Relaxed surfaces of MnCo2O6H (Pmn21)

Miller indices refer to the conventional cell with roughly a = 8.5 Å, b = 4.1 Å, c = 4.5 Å. A slab's termination, or an adsorbate's site, needn't be the most stable one. Unless it was free, the lattice is the bulk crystal's, which may come from another functional.

A (010) slab (12 Co, 6 H, 6 Mn and 36 O atoms), relaxed in r2SCAN:
60
Lattice="4.5286 0 0 -0.0152 8.4963 0 0 0 28.4237" pbc="T T F"
H 0.469 1.122 7.383
O 1.275 1.101 7.911
O 1.299 3.988 8.02
O 1.084 6.673 8.024
Co 1.67 2.551 9.1
Mn 1.504 5.332 9.096
Co 1.605 8.064 9.061
O 2.512 6.666 9.858
O 2.358 1.056 9.982
O 0.071 2.468 10.031
O 2.438 3.92 10.045
O 0.098 5.304 10.12
O 0.068 8.158 10.11
Mn 3.856 1.062 11.056
Co 3.924 3.846 11.091
Co 3.903 6.757 11.092
H 1.555 1.065 11.322
O 0.962 1.071 12.14
O 3.175 2.453 12.066
O 3.233 5.298 12.132
O 3.119 8.145 12.056
O 0.896 3.898 12.206
O 0.915 6.698 12.187
H 3.82 5.308 12.972
Co 1.666 2.522 13.191
Mn 1.596 5.313 13.211
Co 1.647 8.093 13.184
O 2.385 6.703 14.149
O 2.336 1.062 14.179
O 2.421 3.901 14.161
O 0.128 2.453 14.283
O 0.067 5.313 14.253
O 0.147 8.148 14.269
Mn 3.865 1.063 15.218
Co 3.919 3.847 15.243
Co 3.924 6.772 15.242
H 1.56 1.053 15.462
O 3.186 2.451 16.238
O 3.156 8.148 16.23
O 0.972 1.048 16.302
O 3.219 5.317 16.289
O 0.864 3.894 16.366
O 0.9 6.709 16.369
H 3.812 5.312 17.116
Co 1.648 2.51 17.333
Co 1.648 8.098 17.346
Mn 1.585 5.302 17.369
O 2.386 1.061 18.289
O 2.342 3.907 18.321
O 0.077 5.3 18.423
O 2.34 6.708 18.38
O 0.206 8.171 18.452
O 0.265 2.418 18.573
Mn 3.763 1.077 19.346
Co 3.925 6.791 19.339
Co 3.886 3.81 19.362
O 3.373 2.411 20.413
O 3.443 8.212 20.379
O 3.587 5.341 20.527
H 2.833 5.367 21.126

A (001) slab (12 Co, 6 H, 6 Mn and 36 O atoms, net moment 0.2 μB), relaxed in r2SCAN with the first 20 atoms held:
60
Lattice="4.165 0 0 0 8.4963 0 0 0 27.1641" pbc="T T F"
O 2.165 2.872 11.711
O 2.164 5.663 11.669
O 2.093 0.007 11.767
H 1.258 0.003 12.354
Mn 3.174 4.25 12.403
Co 3.126 1.472 12.467
Co 3.126 7.05 12.467
O 4.117 0.007 13.137
O 4.1 2.87 13.194
O 4.103 5.665 13.231
O 2.001 1.419 13.933
O 2.072 4.259 14.032
O 2 7.124 13.976
H 2.907 4.255 14.618
Mn 0.991 0.006 14.668
Co 1.039 2.805 14.731
Co 1.039 5.724 14.732
O 0.048 4.259 15.401
O 0.062 1.421 15.495
O 0.065 7.122 15.459
H 1.624 8.47 6.607
O 2.536 8.484 6.92
O 2.517 2.852 6.991
O 2.5 5.673 7.052
Mn 3.148 4.229 7.901
Co 3.144 1.467 8.003
Co 3.165 7.028 7.981
O 0.05 2.842 8.628
O 4.163 8.494 8.559
O 0.011 5.667 8.672
O 1.978 1.398 9.44
O 1.98 7.113 9.435
O 2.118 4.25 9.485
Mn 0.981 0.013 10.115
H 2.98 4.254 10.093
Co 1.034 2.795 10.203
Co 1.049 5.732 10.201
O 0.035 4.261 10.85
O 0.047 7.11 10.923
O 0.049 1.425 10.956
O 2.144 2.864 16.242
O 2.146 5.689 16.206
O 2.107 0.024 16.3
H 1.282 0.026 16.893
Co 3.148 1.492 16.985
Mn 3.119 4.272 16.983
Co 3.13 7.059 16.986
O 4.152 0.015 17.701
O 4.084 2.87 17.721
O 4.078 5.667 17.712
O 2.088 1.43 18.486
O 2.124 7.105 18.531
O 2.095 4.26 18.567
Co 1.081 5.719 19.143
Co 1.101 2.799 19.171
Mn 1.006 8.492 19.207
O 0.407 1.438 20.087
O 0.413 7.098 20.135
O 0.497 4.249 20.244
H 3.766 4.243 20.601

A (011) slab (16 Co, 8 H, 8 Mn and 48 O atoms, net moment 4.4 μB), relaxed in r2SCAN with the first 32 atoms held:
80
Lattice="6.1527 0 0 -0.0112 8.4963 0 0 0 26.2232" pbc="T T F"
O 1.03 1.384 11.429
O 0.996 4.247 11.377
O 1.052 7.084 11.451
Mn 5.976 0.002 11.575
Mn 2.826 4.25 11.649
Co 2.908 1.451 11.657
Co 5.987 2.78 11.654
Co 5.983 5.699 11.653
Co 2.902 7.028 11.657
O 4.782 1.379 11.849
O 4.742 7.084 11.821
O 4.771 4.243 11.94
O 2.721 8.493 12.84
O 2.808 2.835 12.893
O 2.78 5.63 12.866
H 4.637 4.247 12.952
H 1.262 8.495 13.271
O 0.151 2.833 13.474
O 0.178 5.625 13.504
O 0.264 8.49 13.489
O 4.329 4.243 14.443
O 4.363 1.38 14.495
O 4.385 7.081 14.517
Mn 3.145 8.495 14.641
Co 0.089 1.447 14.723
Co 3.168 2.776 14.719
Mn 0.007 4.246 14.714
Co 3.163 5.695 14.719
Co 0.082 7.025 14.723
O 1.962 1.375 14.915
O 1.923 7.08 14.887
O 1.951 4.24 15.006
H 0.347 0.026 6.72
O 5.709 0.013 7.273
O 5.806 2.845 7.414
O 5.803 5.621 7.364
O 3.747 4.242 8.241
O 3.841 1.419 8.256
O 3.843 7.059 8.291
O 1.465 1.411 8.436
Co 5.724 1.475 8.537
Mn 5.592 4.266 8.49
Co 5.725 7.026 8.519
O 1.429 7.089 8.51
Mn 2.653 8.493 8.544
Co 2.683 2.789 8.684
Co 2.666 5.689 8.653
O 1.424 4.243 8.861
O 5.574 0.005 9.728
O 5.632 2.827 9.829
O 5.611 5.648 9.771
H 1.241 4.253 9.865
H 4.13 0.006 10.186
O 3.119 0.004 10.412
O 2.982 5.638 10.444
O 2.986 2.845 10.47
O 6.103 2.846 15.897
O 6.079 5.626 15.927
O 6.066 8.487 15.941
H 1.871 4.232 15.997
H 4.586 8.494 16.365
O 3.451 2.834 16.546
O 3.611 0.003 16.579
O 3.469 5.652 16.609
Co 0.328 2.75 17.71
O 1.463 4.217 17.651
Co 0.327 5.717 17.7
O 1.532 7.091 17.731
Mn 0.346 8.475 17.693
O 1.553 1.35 17.839
Co 3.426 1.443 17.849
Mn 3.299 4.279 17.873
Co 3.414 7.075 17.866
O 5.329 1.385 18.116
O 5.321 7.086 18.125
O 5.283 4.255 18.215
O 3.36 2.804 18.966
O 3.255 5.613 19.02
O 3.333 8.444 18.986
H 5.218 4.297 19.183

A (110) slab (12 Co, 6 H, 6 Mn and 36 O atoms, net moment 0.2 μB), relaxed in r2SCAN with the first 20 atoms held:
60
Lattice="4.5286 0 0 -0.0152 9.4622 0 0 0 24.7459" pbc="T T F"
O 0.788 4.508 10.88
O 1.482 9.23 10.897
Co 0.026 2.834 11.147
Co 2.283 7.563 11.152
O 3.858 1.073 11.434
O 2.955 5.823 11.403
O 1.535 2.274 12.127
O 0.746 7.017 12.114
H 4.445 0.71 12.187
Mn 4.486 5.368 12.337
Mn 2.23 0.593 12.427
O 3.754 3.654 12.621
H 2.173 5.25 12.576
O 3.045 8.377 12.639
O 1.586 4.878 13.324
O 0.699 0.133 13.358
Co 2.289 3.109 13.607
Co 0.017 7.842 13.602
O 3.792 6.161 13.848
O 3.018 1.426 13.866
O 0.537 6.252 7.143
O 1.617 1.531 7.188
H 4.458 2.334 7.294
O 3.787 3.034 7.461
Co 0.076 4.658 7.629
O 2.899 7.783 7.565
Co 2.177 9.383 7.627
O 1.629 4.108 8.34
O 0.615 8.849 8.327
Mn 4.315 7.207 8.524
Mn 2.322 2.417 8.644
H 2.035 7.031 8.809
O 3.167 0.805 8.888
O 3.615 5.528 8.882
O 1.499 6.698 9.581
O 0.798 1.949 9.664
Co 0.032 0.232 9.878
Co 2.279 4.938 9.898
O 3.077 3.293 10.131
O 3.731 8.036 10.111
O 0.827 2.648 14.623
O 1.435 7.368 14.642
Co 0.016 1.006 14.853
Co 2.28 5.713 14.862
O 3.063 4.007 15.092
O 3.752 8.718 15.177
O 1.355 0.403 15.881
O 0.913 5.133 15.898
H 4.298 8.407 15.944
Mn 0.032 3.5 16.11
Mn 2.058 8.177 16.243
O 3.902 1.83 16.429
O 2.881 6.553 16.418
Co 2.335 1.282 17.116
Co 4.437 6.017 17.106
O 0.638 7.594 17.185
O 1.529 2.909 17.277
H 2.195 3.62 17.421
O 3.87 4.401 17.565
O 2.777 9.136 17.621
